Relaxed structures: Au(111) on AlF3(10−10) (rhombohedral trifluoride structure)

The metal film is strained to fit the substrate, and the learned potential PET-MAD placed it. DFT then relaxed the substrate's upper half and the film's two nearest planes, with the rest of the film rigid.

The strained film alone (72 Au atoms), relaxed in r2SCAN+rVV10:
72
Lattice="-1.7228 4.4818 0 -23.3193 -8.9636 0 0 0 30.6465" pbc="T T F"
Au -18.484 -6.33 17.598
Au -23.236 -5.586 17.607
Au -15.896 -5.337 17.622
Au -13.298 -4.342 17.637
Au -18.05 -3.592 17.587
Au -10.713 -3.345 17.592
Au -8.118 -2.35 17.634
Au -12.869 -1.604 17.579
Au -5.531 -1.355 17.576
Au -7.682 0.39 17.612
Au -0.348 0.64 17.587
Au -5.097 1.382 17.621
Au -2.501 2.383 17.622
Au -21.079 -7.33 17.659
Au -20.639 -4.587 17.684
Au -15.461 -2.595 17.652
Au -10.284 -0.608 17.658
Au -2.938 -0.365 17.656
Au -21.649 -5.853 20.207
Au -19.05 -4.856 20.201
Au -23.805 -4.112 20.2
Au -16.463 -3.86 20.193
Au -21.211 -3.111 20.207
Au -13.868 -2.863 20.197
Au -18.619 -2.119 20.193
Au -11.281 -1.87 20.194
Au -16.028 -1.119 20.202
Au -8.687 -0.871 20.199
Au -13.433 -0.126 20.197
Au -6.097 0.121 20.196
Au -10.847 0.872 20.196
Au -3.509 1.12 20.196
Au -8.253 1.866 20.196
Au -0.917 2.112 20.195
Au -5.668 2.86 20.196
Au -3.073 3.858 20.2
Au -22.652 -7.099 22.688
Au -20.061 -6.103 22.688
Au -17.47 -5.107 22.688
Au -22.218 -4.36 22.688
Au -14.879 -4.111 22.688
Au -19.627 -3.364 22.688
Au -12.288 -3.115 22.688
Au -17.036 -2.368 22.688
Au -9.697 -2.119 22.688
Au -14.445 -1.372 22.688
Au -7.106 -1.123 22.688
Au -11.854 -0.376 22.688
Au -4.515 -0.127 22.688
Au -9.263 0.62 22.688
Au -1.924 0.869 22.688
Au -6.672 1.616 22.688
Au -4.081 2.612 22.688
Au -1.49 3.608 22.688
Au -21.069 -7.348 25.055
Au -18.478 -6.352 25.055
Au -23.226 -5.605 25.055
Au -15.887 -5.356 25.055
Au -20.635 -4.609 25.055
Au -13.296 -4.36 25.055
Au -18.044 -3.613 25.055
Au -10.705 -3.364 25.055
Au -15.453 -2.617 25.055
Au -8.114 -2.368 25.055
Au -12.862 -1.621 25.055
Au -5.523 -1.372 25.055
Au -10.271 -0.625 25.055
Au -2.932 -0.376 25.055
Au -7.68 0.371 25.055
Au -0.341 0.62 25.055
Au -5.089 1.367 25.055
Au -2.498 2.363 25.055

The substrate's slab alone (24 Al and 72 F atoms), relaxed in r2SCAN+rVV10:
96
Lattice="-1.7228 4.4818 0 -23.3193 -8.9636 0 0 0 30.6465" pbc="T T F"
F -21.205 -7.579 5.5
F -9.545 -3.097 5.5
F -16.714 -1.867 5.503
F -5.054 2.615 5.503
F -19.537 -4.306 6.797
F -13.285 -3.166 6.797
F -7.877 0.176 6.797
F -1.625 1.316 6.797
Al -15.685 -5.927 6.904
F -23.544 -5.522 6.922
F -17.073 -4.95 6.921
Al -23.168 -3.868 6.903
Al -4.026 -1.445 6.904
F -11.884 -1.04 6.922
F -5.413 -0.468 6.921
Al -11.508 0.614 6.903
F -22.653 -7.672 7.902
F -10.993 -3.19 7.902
F -17.852 -2.755 7.905
F -6.192 1.727 7.905
F -14.711 -5.113 8.058
Al -18.469 -4.488 8.078
F -21.901 -3.817 8.059
Al -12.613 -2.316 8.077
F -3.051 -0.632 8.058
Al -6.809 -0.006 8.078
F -10.241 0.665 8.059
Al -0.953 2.166 8.077
F -18.784 -6.233 8.369
F -7.124 -1.751 8.369
F -14.015 -1.231 8.37
F -2.355 3.251 8.37
F -19.675 -3.987 9.309
F -13.171 -3.496 9.309
F -8.015 0.495 9.309
F -1.512 0.986 9.309
Al -19.433 -7.47 9.477
F -23.383 -5.896 9.477
Al -13.603 -5.229 9.477
F -17.205 -4.562 9.477
Al -7.773 -2.988 9.477
F -11.724 -1.414 9.477
Al -1.943 -0.747 9.477
F -5.545 -0.08 9.477
F -20.922 -6.496 9.749
F -15.78 -2.468 9.749
F -9.263 -2.014 9.749
F -4.12 2.014 9.749
F -14.958 -4.716 10.573
F -21.819 -4.275 10.574
F -3.298 -0.234 10.573
F -10.159 0.207 10.574
Al -22.285 -6.007 10.839
Al -16.464 -3.742 10.839
Al -10.625 -1.525 10.839
Al -4.804 0.74 10.839
F -18.669 -6.649 10.92
F -7.009 -2.167 10.92
F -14.21 -0.844 10.921
F -2.55 3.638 10.921
F -22.701 -7.735 11.028
F -11.042 -3.253 11.028
F -17.93 -2.738 11.029
F -6.271 1.743 11.029
F -23.576 -5.517 11.966
F -17.095 -4.971 11.967
F -11.916 -1.035 11.966
F -5.435 -0.489 11.967
Al -23.244 -8.905 12.291
F -21.155 -6.104 12.252
Al -11.584 -4.424 12.291
F -15.69 -2.914 12.253
Al -19.119 -2.233 12.291
F -9.495 -1.622 12.252
F -4.03 1.568 12.253
Al -7.46 2.249 12.291
F -19.728 -3.97 12.48
F -13.201 -3.541 12.481
F -8.068 0.512 12.48
F -1.541 0.941 12.481
F -18.795 -6.252 13.449
Al -20.206 -5.306 13.435
Al -14.45 -2.868 13.435
F -7.135 -1.771 13.449
F -14.038 -1.219 13.448
Al -8.546 -0.824 13.435
Al -2.79 1.614 13.435
F -2.378 3.263 13.448
F -22.539 -8.057 13.551
F -10.879 -3.576 13.551
F -18.028 -2.389 13.553
F -6.369 2.093 13.553
F -20.937 -4.91 14.821
F -14.728 -3.64 14.828
F -9.278 -0.428 14.821
F -3.068 0.842 14.828

The strained film alone (72 Au atoms), relaxed in r2SCAN+rVV10:
72
Lattice="-1.7228 4.4818 0 -23.3193 -8.9636 0 0 0 30.6465" pbc="T T F"
Au -21.053 -7.312 16.784
Au -18.462 -6.316 16.784
Au -23.21 -5.569 16.784
Au -15.871 -5.32 16.784
Au -20.619 -4.573 16.784
Au -13.28 -4.324 16.784
Au -18.028 -3.577 16.784
Au -10.689 -3.328 16.784
Au -15.437 -2.581 16.784
Au -8.098 -2.332 16.784
Au -12.846 -1.585 16.784
Au -5.507 -1.336 16.784
Au -10.255 -0.589 16.784
Au -2.916 -0.34 16.784
Au -7.664 0.407 16.784
Au -0.325 0.656 16.784
Au -5.073 1.403 16.784
Au -2.482 2.399 16.784
Au -21.625 -5.836 19.353
Au -19.034 -4.84 19.353
Au -23.782 -4.093 19.353
Au -16.443 -3.844 19.353
Au -21.191 -3.097 19.353
Au -13.852 -2.848 19.353
Au -18.6 -2.101 19.353
Au -11.261 -1.852 19.353
Au -16.009 -1.105 19.353
Au -8.67 -0.856 19.353
Au -13.418 -0.109 19.353
Au -6.079 0.14 19.353
Au -10.827 0.887 19.353
Au -3.488 1.136 19.353
Au -8.236 1.883 19.353
Au -0.897 2.132 19.353
Au -5.645 2.879 19.353
Au -3.054 3.875 19.353
Au -22.632 -7.075 21.842
Au -20.041 -6.079 21.842
Au -17.45 -5.083 21.842
Au -22.198 -4.336 21.842
Au -14.859 -4.087 21.842
Au -19.607 -3.34 21.842
Au -12.268 -3.091 21.842
Au -17.016 -2.344 21.842
Au -9.677 -2.095 21.842
Au -14.425 -1.348 21.842
Au -7.086 -1.099 21.842
Au -11.834 -0.352 21.842
Au -4.495 -0.103 21.842
Au -9.243 0.644 21.842
Au -1.904 0.893 21.842
Au -6.651 1.64 21.842
Au -4.06 2.636 21.842
Au -1.469 3.632 21.842
Au -21.049 -7.324 24.209
Au -18.458 -6.328 24.209
Au -23.206 -5.581 24.209
Au -15.867 -5.332 24.209
Au -20.615 -4.585 24.209
Au -13.276 -4.336 24.209
Au -18.024 -3.589 24.209
Au -10.685 -3.34 24.209
Au -15.433 -2.593 24.209
Au -8.094 -2.344 24.209
Au -12.842 -1.597 24.209
Au -5.503 -1.348 24.209
Au -10.251 -0.601 24.209
Au -2.912 -0.352 24.209
Au -7.66 0.395 24.209
Au -0.321 0.644 24.209
Au -5.069 1.391 24.209
Au -2.478 2.387 24.209
